Relaxed structures from a DFT study of atomic Mo adsorbed on Si-terminated tetragonal MoSi2(112) precovered with 12.1 O per nm²

They can include metastable forms and reference structures, such as a clean host or a free molecule. Learned potentials proposed many of the starting structures, and made any amorphous part.

A slab (Mo25O15Si60), relaxed in rev-vdW-DF2 with the first 48 atoms held:
100
Lattice="12.8556 0 0 -3.222 9.6417 0 0 0 22.5" pbc="T T F"
Si 3.178 3.18 6
Si 9.606 3.18 6
Si -0.039 6.394 6
Si 6.389 6.394 6
Si 3.172 9.608 6
Si 9.6 9.608 6
Si 5.609 2.397 6.673
Si 12.036 2.397 6.673
Si 2.392 5.611 6.673
Si 8.82 5.611 6.673
Si -0.825 8.825 6.673
Si 5.603 8.825 6.673
Mo 1.581 1.583 7.321
Mo 8.009 1.583 7.321
Mo 4.793 4.797 7.321
Mo 11.22 4.797 7.321
Mo 1.576 8.011 7.321
Mo 8.004 8.011 7.321
Si 3.982 0.769 7.968
Si 10.41 0.769 7.968
Si 0.765 3.983 7.968
Si 7.193 3.983 7.968
Si 3.977 7.197 7.968
Si 10.404 7.197 7.968
Si 3.196 3.199 8.641
Si 9.624 3.199 8.641
Si -0.02 6.413 8.641
Si 6.407 6.413 8.641
Si 3.191 9.627 8.641
Si 9.619 9.627 8.641
Mo 5.597 2.385 9.289
Mo 12.024 2.385 9.289
Mo 2.38 5.599 9.289
Mo 8.808 5.599 9.289
Mo -0.836 8.813 9.289
Mo 5.591 8.813 9.289
Si 1.57 1.571 9.937
Si 7.997 1.571 9.937
Si 4.781 4.785 9.937
Si 11.209 4.785 9.937
Si 1.564 7.999 9.937
Si 7.992 7.999 9.937
Si 4 0.787 10.609
Si 10.428 0.787 10.609
Si 0.784 4.001 10.609
Si 7.212 4.001 10.609
Si 3.995 7.215 10.609
Si 10.423 7.215 10.609
Mo 3.191 3.189 11.195
Mo 9.619 3.188 11.196
Mo -0.026 6.413 11.205
Mo 3.186 9.631 11.25
Mo 9.633 9.631 11.204
Mo 6.379 6.419 11.302
Si 5.593 2.394 12.034
Si 11.993 2.362 12.009
Si 8.83 5.521 11.982
Si 2.38 5.56 11.985
Si 5.529 8.831 12.04
Si -0.833 8.763 12.124
Si 8.143 8.108 12.351
Si 1.667 1.66 12.527
Si 8.069 1.7 12.498
Si -1.542 4.843 12.504
Si 4.782 4.816 12.486
Si 1.656 8.077 12.522
Mo 0.785 3.967 13.123
Mo 10.421 0.744 13.21
Mo 4.014 0.779 13.215
Mo 7.128 4.072 13.153
Mo 10.359 7.145 13.164
Mo 3.989 7.151 13.255
Mo 7.189 7.211 14.293
Si 6.013 0.454 14.525
Si 2.227 5.751 14.54
O 12.204 0.792 14.644
Si -2.923 9.057 14.564
O 0.513 5.543 14.669
Si 5.463 5.566 14.715
O 3.835 2.529 14.821
Si 9.959 2.586 14.78
O 9.014 3.96 14.875
O 4.009 8.978 14.867
Si -0.313 9.07 14.91
Si -0.131 2.457 14.967
Si 5.491 3.065 14.966
Si -0.865 6.478 15.005
Si 5.714 9.065 14.999
Si 2.312 3.284 15.055
Si 9.543 5.635 15.071
O 9.32 1.049 15.315
O 6.223 1.694 15.618
O -1.746 9.526 15.623
O 11.288 2.887 15.709
O 8.185 6.302 15.746
O 0.045 7.694 15.744
O 2.699 4.737 15.788
O 1.183 2.493 16.014
O 5.386 4.409 15.953
O 10.923 5.683 16.033

A slab (Mo25O15Si60), relaxed in rev-vdW-DF2 with the first 48 atoms held:
100
Lattice="12.8556 0 0 -3.222 9.6417 0 0 0 22.5" pbc="T T F"
Si 3.178 3.18 6
Si 9.606 3.18 6
Si -0.039 6.394 6
Si 6.389 6.394 6
Si 3.172 9.608 6
Si 9.6 9.608 6
Si 5.609 2.397 6.673
Si 12.036 2.397 6.673
Si 2.392 5.611 6.673
Si 8.82 5.611 6.673
Si -0.825 8.825 6.673
Si 5.603 8.825 6.673
Mo 1.581 1.583 7.321
Mo 8.009 1.583 7.321
Mo 4.793 4.797 7.321
Mo 11.22 4.797 7.321
Mo 1.576 8.011 7.321
Mo 8.004 8.011 7.321
Si 3.982 0.769 7.968
Si 10.41 0.769 7.968
Si 0.765 3.983 7.968
Si 7.193 3.983 7.968
Si 3.977 7.197 7.968
Si 10.404 7.197 7.968
Si 3.196 3.199 8.641
Si 9.624 3.199 8.641
Si -0.02 6.413 8.641
Si 6.407 6.413 8.641
Si 3.191 9.627 8.641
Si 9.619 9.627 8.641
Mo 5.597 2.385 9.289
Mo 12.024 2.385 9.289
Mo 2.38 5.599 9.289
Mo 8.808 5.599 9.289
Mo -0.836 8.813 9.289
Mo 5.591 8.813 9.289
Si 1.57 1.571 9.937
Si 7.997 1.571 9.937
Si 4.781 4.785 9.937
Si 11.209 4.785 9.937
Si 1.564 7.999 9.937
Si 7.992 7.999 9.937
Si 4 0.787 10.609
Si 10.428 0.787 10.609
Si 0.784 4.001 10.609
Si 7.212 4.001 10.609
Si 3.995 7.215 10.609
Si 10.423 7.215 10.609
Mo 3.186 3.207 11.198
Mo -0.028 6.405 11.204
Mo 6.396 6.417 11.188
Mo 9.632 9.614 11.239
Mo 9.61 3.192 11.268
Mo 3.178 9.605 11.253
Si 5.595 8.802 11.908
Si 12.027 2.345 11.999
Si 5.527 2.461 11.971
Si 2.428 5.555 12.027
Si 8.757 5.618 12.014
Si -0.83 8.806 11.97
Si 1.708 1.66 12.543
Si -1.562 4.848 12.492
Si 4.86 4.925 12.536
Si 1.555 7.975 12.54
Si 8.087 8.04 12.517
Si 8.102 1.6 12.551
Mo 0.805 3.954 13.117
Mo 7.161 4.007 13.141
Mo 4.083 0.746 13.198
Mo 10.408 0.723 13.201
Mo 10.427 7.213 13.177
Mo 3.999 7.325 13.224
Si 6.424 0.932 14.097
Si 10.048 2.834 14.386
Si 5.784 8.749 14.445
Si 1.963 5.769 14.587
Si -0.575 8.896 14.592
Si 9.806 9.06 14.569
O 12.12 0.808 14.722
O 8.978 4.077 14.732
O 4.001 9.048 14.706
Si -0.099 2.443 14.921
O 3.898 2.606 14.914
O 0.287 5.286 14.857
O 5.595 7.089 14.861
Mo 2.014 8.181 14.921
Si 5.517 3.229 15.017
Si 6.525 5.629 15.006
Si 9.379 5.774 15.034
Si -0.98 6.365 15.038
Si 2.355 3.313 15.056
O 11.309 3.097 15.447
O 6.316 1.831 15.537
O -1.798 9.494 15.571
O 2.713 4.802 15.741
O 7.926 6.179 15.744
O 0.063 7.661 15.653
O 1.19 2.519 15.993
O 5.665 4.57 16.011
O 10.699 5.821 16.098

A slab (Mo25O15Si60), relaxed in rev-vdW-DF2 with the first 48 atoms held:
100
Lattice="12.8556 0 0 -3.222 9.6417 0 0 0 22.5" pbc="T T F"
Si 3.178 3.18 6
Si 9.606 3.18 6
Si -0.039 6.394 6
Si 6.389 6.394 6
Si 3.172 9.608 6
Si 9.6 9.608 6
Si 5.609 2.397 6.673
Si 12.036 2.397 6.673
Si 2.392 5.611 6.673
Si 8.82 5.611 6.673
Si -0.825 8.825 6.673
Si 5.603 8.825 6.673
Mo 1.581 1.583 7.321
Mo 8.009 1.583 7.321
Mo 4.793 4.797 7.321
Mo 11.22 4.797 7.321
Mo 1.576 8.011 7.321
Mo 8.004 8.011 7.321
Si 3.982 0.769 7.968
Si 10.41 0.769 7.968
Si 0.765 3.983 7.968
Si 7.193 3.983 7.968
Si 3.977 7.197 7.968
Si 10.404 7.197 7.968
Si 3.196 3.199 8.641
Si 9.624 3.199 8.641
Si -0.02 6.413 8.641
Si 6.407 6.413 8.641
Si 3.191 9.627 8.641
Si 9.619 9.627 8.641
Mo 5.597 2.385 9.289
Mo 12.024 2.385 9.289
Mo 2.38 5.599 9.289
Mo 8.808 5.599 9.289
Mo -0.836 8.813 9.289
Mo 5.591 8.813 9.289
Si 1.57 1.571 9.937
Si 7.997 1.571 9.937
Si 4.781 4.785 9.937
Si 11.209 4.785 9.937
Si 1.564 7.999 9.937
Si 7.992 7.999 9.937
Si 4 0.787 10.609
Si 10.428 0.787 10.609
Si 0.784 4.001 10.609
Si 7.212 4.001 10.609
Si 3.995 7.215 10.609
Si 10.423 7.215 10.609
Mo 3.194 3.19 11.187
Mo -0.028 6.404 11.188
Mo 6.375 6.42 11.179
Mo 3.188 9.622 11.248
Mo 9.635 9.633 11.346
Mo 9.633 3.167 11.357
Si 12.035 2.413 11.851
Si 5.539 2.464 11.988
Si 2.381 5.572 11.991
Si 8.808 5.633 11.986
Si -0.736 8.714 12.04
Si 5.53 8.756 11.953
Si 7.992 7.952 12.415
Si 7.808 1.717 12.512
Si 1.657 1.784 12.457
Si 4.822 4.92 12.529
Si -1.552 4.912 12.57
Si 1.652 8.068 12.571
Mo 7.142 4.132 13.076
Mo 10.369 0.605 13.22
Mo 0.771 4.017 13.158
Mo 10.416 7.219 13.177
Mo 4.053 0.772 13.279
Mo 3.906 7.19 13.262
Si 9.649 2.978 13.89
O 8.6 1.578 14.075
Si 9.125 9.142 14.067
Si -0.327 2.103 14.282
Mo 1.728 0.376 14.384
Si 5.695 8.655 14.499
Si 2.211 5.662 14.65
O 4.103 2.657 14.659
O 10.899 2.235 14.815
O 8.918 4.147 14.78
O 0.484 5.54 14.758
O 5.572 7.025 14.917
O 4.087 8.997 14.884
Si 2.474 3.132 14.996
Si 5.716 3.21 14.971
Si 6.562 5.643 15.042
Si 9.4 5.796 15.041
Si 5.991 0.395 15.056
Si -0.947 6.466 15.077
Si 0.584 8.819 15.338
O 6.356 1.858 15.718
O 1.996 1.735 15.796
O 2.704 4.561 15.834
O 7.957 6.243 15.757
O 5.764 4.526 16.01
O 10.764 5.674 16.028
O -0.136 7.556 16.077
O 1.897 9.201 16.236

A slab (Mo25O15Si60), relaxed in rev-vdW-DF2 with the first 48 atoms held:
100
Lattice="12.8556 0 0 -3.222 9.6417 0 0 0 22.5" pbc="T T F"
Si 3.178 3.18 6
Si 9.606 3.18 6
Si -0.039 6.394 6
Si 6.389 6.394 6
Si 3.172 9.608 6
Si 9.6 9.608 6
Si 5.609 2.397 6.673
Si 12.036 2.397 6.673
Si 2.392 5.611 6.673
Si 8.82 5.611 6.673
Si -0.825 8.825 6.673
Si 5.603 8.825 6.673
Mo 1.581 1.583 7.321
Mo 8.009 1.583 7.321
Mo 4.793 4.797 7.321
Mo 11.22 4.797 7.321
Mo 1.576 8.011 7.321
Mo 8.004 8.011 7.321
Si 3.982 0.769 7.968
Si 10.41 0.769 7.968
Si 0.765 3.983 7.968
Si 7.193 3.983 7.968
Si 3.977 7.197 7.968
Si 10.404 7.197 7.968
Si 3.196 3.199 8.641
Si 9.624 3.199 8.641
Si -0.02 6.413 8.641
Si 6.407 6.413 8.641
Si 3.191 9.627 8.641
Si 9.619 9.627 8.641
Mo 5.597 2.385 9.289
Mo 12.024 2.385 9.289
Mo 2.38 5.599 9.289
Mo 8.808 5.599 9.289
Mo -0.836 8.813 9.289
Mo 5.591 8.813 9.289
Si 1.57 1.571 9.937
Si 7.997 1.571 9.937
Si 4.781 4.785 9.937
Si 11.209 4.785 9.937
Si 1.564 7.999 9.937
Si 7.992 7.999 9.937
Si 4 0.787 10.609
Si 10.428 0.787 10.609
Si 0.784 4.001 10.609
Si 7.212 4.001 10.609
Si 3.995 7.215 10.609
Si 10.423 7.215 10.609
Mo 3.173 3.203 11.216
Mo -0.008 6.402 11.213
Mo 6.384 6.408 11.193
Mo 3.177 9.604 11.182
Mo 12.837 0 11.286
Mo 9.635 3.176 11.285
Si 5.523 2.447 11.928
Si 12.049 2.367 11.979
Si 2.385 5.546 12.022
Si -0.776 8.786 11.952
Si 5.59 8.761 11.96
Si 8.798 5.584 12.081
Si 8.045 7.97 12.422
Si 7.927 1.476 12.474
Si -1.537 4.915 12.546
Si 4.83 4.925 12.536
Si 1.643 8.07 12.509
Si 1.696 1.694 12.55
Mo 7.199 3.968 13.111
Mo 4.045 0.777 13.164
Mo 10.401 0.798 13.212
Mo -2.395 7.268 13.179
Mo 3.95 7.264 13.207
Mo 0.799 3.961 13.35
Si 9.271 9.285 14.021
Mo 8.597 2.545 14.509
Si 11.291 2.935 14.514
Si -0.972 9.164 14.456
O 5.327 0.397 14.627
Si 2.294 5.986 14.579
Si 6.012 8.722 14.559
Si 6.88 0.733 14.832
O 0.626 5.842 14.866
O 6.159 7.112 14.92
O 0.841 0.52 15.101
O 4.272 2.897 15.055
Si 6.958 5.629 15.075
Si -0.761 6.793 15.119
Si 5.873 3.373 15.171
O 10.039 3.969 15.157
Si 9.864 5.725 15.18
O 4.418 8.908 15.159
Si 0.724 2.255 15.32
Si 2.778 3.579 15.258
O -0.285 8.279 15.71
O 2.961 5.111 15.844
O 6.8 2.088 15.92
O -0.791 2.426 15.939
O 8.385 5.937 15.876
O 6.015 4.714 16.132
O -1.719 6.023 16.228
O 1.988 2.573 16.328

A slab (Mo24O15Si60), relaxed in rev-vdW-DF2 with the first 48 atoms held:
99
Lattice="12.8556 0 0 -3.222 9.6417 0 0 0 22.5" pbc="T T F"
Si 3.178 3.18 6
Si 9.606 3.18 6
Si -0.039 6.394 6
Si 6.389 6.394 6
Si 3.172 9.608 6
Si 9.6 9.608 6
Si 5.609 2.397 6.673
Si 12.036 2.397 6.673
Si 2.392 5.611 6.673
Si 8.82 5.611 6.673
Si -0.825 8.825 6.673
Si 5.603 8.825 6.673
Mo 1.581 1.583 7.321
Mo 8.009 1.583 7.321
Mo 4.793 4.797 7.321
Mo 11.22 4.797 7.321
Mo 1.576 8.011 7.321
Mo 8.004 8.011 7.321
Si 3.982 0.769 7.968
Si 10.41 0.769 7.968
Si 0.765 3.983 7.968
Si 7.193 3.983 7.968
Si 3.977 7.197 7.968
Si 10.404 7.197 7.968
Si 3.196 3.199 8.641
Si 9.624 3.199 8.641
Si -0.02 6.413 8.641
Si 6.407 6.413 8.641
Si 3.191 9.627 8.641
Si 9.619 9.627 8.641
Mo 5.597 2.385 9.289
Mo 12.024 2.385 9.289
Mo 2.38 5.599 9.289
Mo 8.808 5.599 9.289
Mo -0.836 8.813 9.289
Mo 5.591 8.813 9.289
Si 1.57 1.571 9.937
Si 7.997 1.571 9.937
Si 4.781 4.785 9.937
Si 11.209 4.785 9.937
Si 1.564 7.999 9.937
Si 7.992 7.999 9.937
Si 4 0.787 10.609
Si 10.428 0.787 10.609
Si 0.784 4.001 10.609
Si 7.212 4.001 10.609
Si 3.995 7.215 10.609
Si 10.423 7.215 10.609
Mo 3.201 3.202 11.203
Mo 9.595 3.159 11.249
Mo -0.006 6.42 11.187
Mo 6.395 6.403 11.181
Mo 3.168 9.616 11.193
Mo 12.839 0.002 11.266
Si 5.569 2.45 11.939
Si -0.783 8.79 11.948
Si 2.424 5.566 12.006
Si 5.547 8.808 11.957
Si 8.806 5.56 12.056
Si 12.007 2.425 12.152
Si 8.046 7.954 12.415
Si 1.71 1.734 12.54
Si -1.491 4.891 12.528
Si 1.643 8.049 12.491
Si 4.89 4.917 12.556
Si 8.031 1.562 12.668
Mo -2.411 7.26 13.135
Mo 10.455 0.678 13.152
Mo 4.044 0.762 13.177
Mo 0.887 4.035 13.238
Mo 7.193 3.986 13.156
Mo 3.962 7.264 13.184
Si 9.261 9.261 14.037
O 5.391 0.472 14.522
Si -1.051 9.159 14.465
Si 2.261 6.013 14.598
Si 5.953 8.826 14.561
Si 10.546 2.549 14.708
Si 6.897 1.018 14.791
O 9.598 3.918 14.843
O 0.572 5.874 14.81
O 5.901 7.181 14.864
Si 9.708 5.641 15.041
Si 6.777 5.718 15.027
O 0.743 0.598 15.05
O 4.15 2.946 15.121
Si -0.871 6.727 15.082
Si 0.491 2.386 15.169
Si 5.75 3.444 15.217
Si 2.651 3.64 15.27
O 4.528 9.304 15.291
O 8.249 6.045 15.729
O -0.461 8.225 15.734
O 11.81 2.577 15.795
O 6.667 2.209 15.915
O 2.86 5.159 15.906
O 5.875 4.827 16.121
O -1.849 5.836 16.091
O 1.707 2.691 16.261
